Relaxed surfaces of SnTh2O5 (P21/m)

Miller indices refer to the conventional cell with roughly a = 6.8 Å, b = 3.9 Å, c = 48.1 Å, beta = 91.6°. A slab's termination, or an adsorbate's site, needn't be the most stable one. Unless it was free, the lattice is the bulk crystal's, which may come from another functional.

A (001) slab (50 O, 10 Sn and 20 Th atoms), relaxed in r2SCAN with the first 66 atoms held:
80
Lattice="3.9414 0 0 0 6.8343 0 0 0 62.0622" pbc="T T F"
Th 2.956 2.397 12.005
O 2.956 4.718 12.744
O 0.985 1.18 12.79
O 2.956 2.397 14.326
O 0.985 5.777 14.393
Th 0.985 1.223 15.183
Th 2.956 4.671 15.177
O 2.956 0.12 15.99
O 0.985 3.495 15.998
O 0.985 1.229 17.625
O 2.956 4.666 17.608
Th 2.956 0.1 18.437
Th 0.985 3.516 18.424
O 2.956 2.383 19.241
O 0.985 5.789 19.249
O 2.956 0.103 20.863
O 0.985 3.515 20.865
Th 2.956 2.379 21.679
Th 0.985 5.794 21.679
O 0.985 1.238 22.494
O 2.956 4.658 22.493
O 2.956 2.38 24.112
O 0.985 5.795 24.114
Th 0.985 1.24 24.927
Th 2.956 4.657 24.928
O 2.956 0.101 25.742
O 0.985 3.517 25.743
O 0.985 1.24 27.362
O 2.956 4.658 27.361
Th 2.956 0.102 28.177
Th 0.985 3.519 28.175
O 2.956 2.381 28.99
O 0.985 5.796 28.991
O 2.956 0.104 30.609
O 0.985 3.518 30.611
Th 2.956 2.382 31.424
Th 0.985 5.796 31.425
O 0.985 1.239 32.24
O 2.956 4.661 32.238
O 2.956 2.386 33.854
O 0.985 5.793 33.863
Th 0.985 1.241 34.667
Th 2.956 4.66 34.679
O 2.956 0.113 35.478
O 0.985 3.51 35.495
O 0.985 1.222 37.114
O 2.956 4.681 37.105
Th 2.956 0.118 37.921
Th 0.985 3.504 37.926
O 2.956 2.399 38.71
O 0.985 5.779 38.777
O 2.956 0.162 40.313
O 0.985 3.458 40.36
Th 0.985 5.778 41.098
Th 2.956 2.398 41.219
O 2.956 4.706 41.794
O 0.985 1.179 42.054
O 2.956 2.356 43.692
Sn 0.985 1.37 44.289
Sn 2.956 4.277 44.754
O 0.985 3.323 45.293
O 2.956 4.115 46.969
Sn 0.985 3.222 47.519
Sn 2.956 6.176 47.724
O 0.985 5.282 48.345
O 2.956 6.245 49.916
O 2.956 4.627 8.313
Sn 0.985 3.764 8.682
Sn 2.956 6.649 8.806
O 0.985 5.805 9.549
O 2.956 0.207 11.101
O 0.985 3.44 11.16
Th 0.985 5.82 11.885
Sn 2.956 1.523 50.57
Sn 0.985 5.413 50.554
O 0.985 0.652 51.227
O 2.956 1.727 52.727
Sn 0.985 0.89 53.485
Sn 2.956 3.723 53.501
O 0.985 2.923 54.062

A (11-3) slab (200 O, 40 Sn and 80 Th atoms), relaxed in r2SCAN with the first 196 atoms held:
320
Lattice="7.8893 0 0 0.8201 49.0612 0 0 0 32.6716" pbc="T T F"
O 2 2.904 12.303
Sn 3.705 8.158 12.26
Th 5.333 11.809 12.491
Th 1.42 11.931 12.486
O 3.385 17.647 12.504
O 7.312 17.662 12.491
O 3.379 29.255 12.511
O 7.326 29.254 12.512
Th 5.354 35.043 12.52
Th 1.411 35.056 12.519
O 7.275 40.843 12.496
O 3.435 40.809 12.564
O 3.846 6.002 12.772
O 5.369 9.388 12.994
Th 3.39 15.263 12.981
Th 7.308 15.266 12.965
O 1.404 21.063 12.979
O 5.352 21.061 12.982
O 1.412 32.662 12.995
O 5.352 32.663 12.993
Th 3.397 38.458 13.01
Th 7.315 38.461 12.993
O 5.335 44.337 12.98
O 6.859 47.723 13.202
O 7.27 12.915 13.41
O 3.43 12.882 13.478
Th 1.404 18.669 13.456
Th 5.35 18.681 13.454
O 3.379 24.471 13.462
O 7.325 24.47 13.464
O 3.392 36.063 13.484
O 7.319 36.077 13.47
Th 1.395 41.794 13.489
Th 5.372 41.916 13.483
O 7.884 1.76 13.671
Sn 7 45.566 13.714
O 1.386 16.287 13.919
O 5.367 16.283 13.941
Th 3.378 22.083 13.937
Th 7.325 22.083 13.938
O 1.41 27.878 13.946
O 5.353 27.879 13.945
O 1.396 39.517 13.942
O 5.373 39.455 13.973
O 1.85 4.872 14.143
Sn 3.497 45.16 14.055
Sn 8.644 48.664 14.065
Sn 5.101 48.508 14.332
O 3.374 19.7 14.408
O 7.328 19.692 14.415
Th 1.409 25.492 14.42
Th 5.353 25.491 14.42
O 3.384 31.286 14.429
O 7.327 31.287 14.428
O 3.332 42.949 14.397
Sn 1.79 2.713 14.537
O 3.547 8.056 14.507
O 7.371 42.705 14.502
Sn 6.125 2.616 14.786
O 1.364 11.686 14.821
O 5.188 46.335 14.816
O 5.404 11.442 14.926
O 1.409 23.103 14.895
O 5.351 23.105 14.894
Th 3.383 28.9 14.903
Th 7.327 28.899 14.903
O 1.408 34.698 14.908
O 5.362 34.691 14.914
Sn 3.634 5.882 14.991
O 6.065 0.457 15.18
Sn 7.98 5.727 15.258
Sn 5.239 9.231 15.268
O 3.363 14.936 15.35
O 7.34 14.873 15.381
O 3.382 26.512 15.378
O 7.326 26.513 15.377
Th 1.411 32.308 15.385
Th 5.358 32.308 15.386
O 3.368 38.108 15.382
O 7.349 38.103 15.404
Sn 1.736 8.825 15.609
O 7.921 3.57 15.652
Th 3.363 12.475 15.84
Th 7.34 12.597 15.834
O 5.343 18.328 15.839
O 5.306 41.509 15.845
O 1.416 18.314 15.853
O 1.41 29.921 15.859
O 5.357 29.92 15.861
Th 3.385 35.71 15.869
Th 7.331 35.722 15.867
O 1.466 41.476 15.913
O 1.877 6.668 16.121
O 3.4 10.054 16.343
Th 1.421 15.93 16.33
Th 5.339 15.932 16.313
O 3.383 21.727 16.33
O 7.324 21.729 16.327
O 3.383 33.33 16.341
O 7.332 33.328 16.344
Th 5.346 39.127 16.342
O 3.366 45.003 16.329
Th 1.428 39.125 16.358
O 4.89 48.389 16.551
O 1.461 13.548 16.827
O 5.301 13.581 16.759
Th 3.381 19.347 16.803
Th 7.325 19.335 16.804
O 1.41 25.137 16.811
O 5.356 25.136 16.812
O 1.423 36.729 16.832
O 5.35 36.743 16.819
Th 7.316 42.46 16.837
Th 3.403 42.582 16.832
O 5.915 2.426 17.02
Sn 5.031 46.232 17.063
O 3.398 16.949 17.29
O 7.307 16.954 17.267
Th 1.409 22.749 17.285
Th 5.356 22.749 17.287
O 3.384 28.545 17.294
O 7.33 28.544 17.295
O 3.404 40.121 17.322
O 7.316 40.184 17.291
Sn 5.855 0.269 17.414
Sn 1.528 45.826 17.403
O 7.77 5.538 17.491
Sn 2.312 0.113 17.681
O 1.362 43.615 17.746
O 1.405 20.366 17.757
O 5.359 20.358 17.764
Th 3.384 26.157 17.769
Th 7.329 26.158 17.769
O 1.415 31.952 17.778
O 5.358 31.953 17.776
Sn 7.711 3.379 17.886
O 1.578 8.722 17.856
O 5.402 43.371 17.851
Sn 4.156 3.283 18.134
O 7.284 12.352 18.17
O 3.382 23.771 18.243
O 7.329 23.77 18.244
O 3.219 47.001 18.164
Sn 1.665 6.549 18.34
O 3.435 12.108 18.274
Th 1.413 29.566 18.251
Th 5.358 29.565 18.252
O 3.393 35.357 18.263
O 7.328 35.365 18.256
O 4.096 1.124 18.529
Sn 6.011 6.393 18.607
Sn 3.27 9.897 18.617
O 5.371 15.54 18.73
O 1.394 15.602 18.698
O 1.413 27.178 18.726
O 5.357 27.179 18.726
Th 3.388 32.974 18.735
Th 7.331 32.974 18.734
O 1.399 38.774 18.731
O 5.38 38.77 18.753
O 5.952 4.236 19.001
Sn 7.656 9.491 18.957
Th 1.394 13.141 19.188
Th 5.371 13.263 19.183
O 3.374 18.994 19.188
O 7.336 18.98 19.201
O 3.388 30.586 19.209
O 7.331 30.587 19.208
Th 1.416 36.376 19.218
Th 5.362 36.388 19.216
O 3.336 42.175 19.193
O 7.386 42.142 19.261
O 7.797 7.334 19.469
O 1.431 10.72 19.692
Th 3.37 16.598 19.662
Th 7.341 16.596 19.678
O 1.414 22.393 19.679
O 5.355 22.395 19.676
O 1.414 33.996 19.69
O 5.363 33.994 19.693
Th 3.377 39.794 19.691
Th 7.348 39.791 19.707
O 1.397 45.669 19.677
O 2.921 49.055 19.9
O 3.332 14.247 20.108
O 7.381 14.214 20.176
Th 1.412 20.013 20.151
Th 5.356 20.001 20.153
O 3.387 25.802 20.161
O 7.33 25.803 20.16
O 3.381 37.41 20.168
O 7.343 37.395 20.181
Th 5.347 43.126 20.186
Th 1.434 43.248 20.181
O 3.946 3.092 20.368
Sn 3.062 46.899 20.412
O 7.302 9.423 7.147
Sn 0.985 8.468 8.035
Sn 5.74 8.428 8.064
O 1.581 10.396 8.432
O 5.138 10.354 8.481
O 3.378 13.733 8.713
O 7.307 13.684 8.682
Th 7.313 11.292 9.144
Th 3.365 11.494 9.236
O 5.359 17.047 9.225
O 1.389 17.06 9.198
O 7.308 8.799 9.631
Th 1.376 14.701 9.629
Th 5.373 14.689 9.651
O 3.374 20.415 9.707
O 7.324 20.412 9.706
O 0.99 47.486 9.718
O 1.332 12.403 10.148
Th 3.374 18.031 10.14
Th 7.322 18.055 10.134
O 5.408 12.369 10.171
O 1.407 23.801 10.192
O 5.35 23.802 10.19
O 2.042 1.11 10.391
O 3.349 15.687 10.62
O 7.342 15.67 10.626
Th 1.408 21.424 10.621
Th 5.347 21.424 10.619
O 3.38 27.195 10.662
O 7.324 27.195 10.661
Sn 2.691 48.057 10.674
Sn 7.291 48.152 10.716
O 3.795 4.195 10.842
O 1.409 19.046 11.117
O 5.344 19.057 11.112
Th 3.38 24.822 11.1
Th 7.324 24.82 11.1
O 1.407 30.611 11.132
O 5.354 30.611 11.134
Sn 3.701 2.106 11.25
O 5.423 7.344 11.191
Sn 0.292 1.958 11.381
O 7.356 10.861 11.486
O 3.332 11.072 11.483
Sn 5.478 5.266 11.623
O 3.38 22.44 11.594
O 7.321 22.441 11.592
Th 1.408 28.226 11.568
Th 5.353 28.227 11.569
O 3.378 34.031 11.609
O 7.331 34.029 11.612
Sn 7.159 8.466 11.743
Sn 2.075 5.075 11.849
O 1.058 48.894 11.923
O 1.419 14.251 12.036
O 5.335 14.323 11.991
Th 3.38 31.635 12.044
Th 7.328 31.635 12.044
O 1.407 25.844 12.072
O 5.353 25.843 12.072
O 5.352 37.445 12.086
O 1.415 37.453 12.112
O 1.415 17.612 20.585
O 5.352 17.604 20.56
Th 3.386 23.422 20.628
Th 7.328 23.422 20.628
O 1.414 29.214 20.599
O 5.36 29.213 20.6
O 5.347 40.806 20.636
O 5.708 6.163 20.748
O 1.432 40.734 20.681
Sn 3.872 0.921 20.822
Sn 7.496 46.591 20.929
Sn 0.469 0.73 21.048
O 3.388 21.026 21.063
O 7.325 21.028 21.059
Th 1.413 26.83 21.103
Th 5.359 26.831 21.103
O 3.387 32.617 21.078
O 7.335 32.616 21.08
O 3.434 43.985 21.189
O 7.3 44.196 21.186
Sn 5.654 4.038 21.29
Sn 2.245 3.89 21.422
O 1.412 24.446 21.538
O 5.359 24.445 21.539
O 1.344 47.713 21.48
Th 3.387 30.235 21.572
Th 7.332 30.237 21.571
O 1.423 36 21.56
O 5.358 36.011 21.555
O 2.151 1.801 21.83
Sn 7.365 6.904 21.955
Sn 4.075 7 21.997
O 3.386 27.862 22.01
O 7.332 27.862 22.01
O 7.314 39.386 22.045
Th 1.42 33.632 22.053
Th 5.358 33.633 22.051
O 3.418 39.37 22.051
O 3.905 4.886 22.28
O 1.417 31.255 22.482
O 5.359 31.256 22.48
Th 3.393 37.025 22.532
Th 7.334 37.002 22.538
O 1.358 42.688 22.501
O 5.435 42.654 22.523
O 5.776 7.57 22.954
O 3.393 34.642 22.965
O 7.332 34.645 22.966
Th 1.394 40.368 23.02
Th 5.391 40.356 23.043
O 7.348 46.258 23.041
O 1.407 38.01 23.447
Th 3.402 43.563 23.436
O 5.378 37.997 23.474
Th 7.343 43.765 23.528
O 3.389 41.324 23.959
O 7.349 41.373 23.99
O 1.628 44.703 24.191
O 5.185 44.661 24.24
Sn 1.027 46.629 24.608
Sn 5.781 46.589 24.636
O 7.354 45.634 25.525

A (101) slab (100 O, 20 Sn and 40 Th atoms), relaxed in r2SCAN with the first 107 atoms held:
160
Lattice="3.9414 0 0 0 48.8078 0 0 0 32.941" pbc="T T F"
O 2.956 23.702 12.083
O 0.985 48.222 12.082
Th 2.956 9.661 12.176
O 0.985 15.49 12.313
Th 0.985 29.493 12.251
O 2.956 35.297 12.441
O 2.956 7.216 12.548
Sn 0.985 46.072 12.517
Th 0.985 13.092 12.715
O 0.985 27.094 12.66
Th 2.956 32.881 12.832
Sn 2.956 0.178 12.859
O 2.956 18.894 12.902
O 0.985 38.629 12.95
O 0.985 10.686 13.077
O 2.956 30.489 13.241
Th 2.956 16.487 13.31
O 2.956 46.834 13.295
Th 0.985 36.277 13.394
O 0.985 22.285 13.477
O 2.956 14.099 13.737
O 0.985 5.799 13.77
O 0.985 33.87 13.808
Th 0.985 19.886 13.885
Sn 0.985 3.588 14.044
Th 2.956 39.607 14.019
O 2.956 25.68 14.057
O 0.985 17.482 14.29
O 2.956 37.318 14.407
O 2.956 9.481 14.548
Th 2.956 23.279 14.465
Sn 2.956 6.49 14.621
O 0.985 29.072 14.633
O 0.985 45.673 14.676
O 2.956 4.279 14.831
O 2.956 20.881 14.874
Sn 0.985 43.462 14.887
Th 0.985 26.673 15.043
O 0.985 40.472 14.96
O 0.985 12.634 15.1
O 2.956 32.471 15.217
Th 0.985 10.346 15.488
O 0.985 24.273 15.451
Sn 2.956 46.365 15.464
Th 2.956 30.067 15.622
O 2.956 16.082 15.699
O 2.956 44.154 15.737
O 0.985 35.854 15.77
O 2.956 27.668 16.03
Th 2.956 13.675 16.113
O 0.985 3.119 16.213
Th 0.985 33.465 16.197
O 0.985 19.463 16.267
O 2.956 39.267 16.43
Sn 0.985 0.967 16.648
O 2.956 11.324 16.557
O 0.985 31.059 16.605
Th 0.985 17.072 16.675
O 2.956 22.859 16.848
Th 2.956 36.86 16.792
Sn 2.956 3.88 16.99
O 0.985 42.736 16.959
O 0.985 14.656 17.066
O 2.956 34.463 17.194
Th 2.956 20.459 17.257
Th 0.985 40.292 17.331
O 2.956 1.731 17.425
O 0.985 26.251 17.424
O 2.956 18.065 17.668
Th 0.985 23.853 17.833
O 0.985 37.818 17.751
Sn 2.956 43.491 17.831
O 0.985 9.778 17.852
O 2.956 29.646 18.004
O 0.985 21.452 18.241
Sn 0.985 7.607 18.414
Th 2.956 27.245 18.412
O 2.956 41.319 18.393
O 2.956 13.279 18.494
O 0.985 33.033 18.577
O 0.985 0.559 18.82
O 2.956 24.847 18.821
Th 2.956 10.806 18.914
Th 0.985 30.638 18.988
O 0.985 16.635 19.051
O 2.956 36.442 19.179
O 2.956 8.361 19.286
Sn 0.985 47.217 19.255
O 0.985 28.238 19.397
Th 0.985 14.237 19.453
Sn 2.956 1.323 19.597
O 2.956 20.039 19.64
Th 2.956 34.026 19.57
O 0.985 39.774 19.688
O 0.985 11.831 19.815
Th 2.956 17.632 20.048
O 2.956 31.634 19.978
O 2.956 47.978 20.033
Th 0.985 37.422 20.132
O 0.985 23.43 20.215
O 0.985 6.944 20.508
O 2.956 15.244 20.475
O 0.985 35.015 20.546
Th 0.985 21.031 20.623
Sn 0.985 4.732 20.781
O 2.956 26.824 20.794
Th 2.956 40.752 20.757
O 2.956 8.643 7.919
O 0.985 11.622 8.425
Th 0.985 9.332 8.733
O 2.956 14.983 9.034
Th 2.956 12.581 9.415
O 0.985 18.334 9.608
O 2.956 10.305 9.952
Th 0.985 15.938 9.968
O 2.956 21.704 10.173
O 0.985 13.558 10.387
Th 2.956 19.308 10.547
O 0.985 25.103 10.739
O 2.956 16.935 10.984
O 0.985 8.617 11.107
Th 0.985 22.695 11.108
O 2.956 28.508 11.315
Sn 0.985 6.5 11.648
O 0.985 20.312 11.552
Th 2.956 26.089 11.678
O 2.956 12.191 11.773
O 0.985 31.899 11.889
O 0.985 18.631 20.98
O 2.956 38.424 21.131
Th 2.956 24.425 21.196
O 0.985 30.219 21.325
Sn 2.956 7.605 21.375
O 0.985 46.746 21.377
O 2.956 5.449 21.601
O 2.956 22.034 21.565
Sn 0.985 44.506 21.613
O 0.985 41.584 21.712
Th 0.985 27.819 21.765
O 2.956 33.606 21.9
O 0.985 25.43 22.136
Sn 2.956 47.375 22.211
Th 2.956 31.208 22.33
O 2.956 45.203 22.441
O 0.985 36.971 22.468
O 2.956 28.83 22.704
O 0.985 4.101 22.84
Th 0.985 34.59 22.903
Sn 0.985 1.969 23.031
O 2.956 40.276 23.048
O 0.985 32.204 23.267
Th 2.956 37.946 23.505
O 0.985 43.761 23.638
O 2.956 2.592 23.786
Sn 2.956 4.708 23.763
O 2.956 35.565 23.856
Th 0.985 41.293 24.012
O 0.985 38.906 24.443
Sn 2.956 44.366 24.588
O 2.956 42.228 24.886
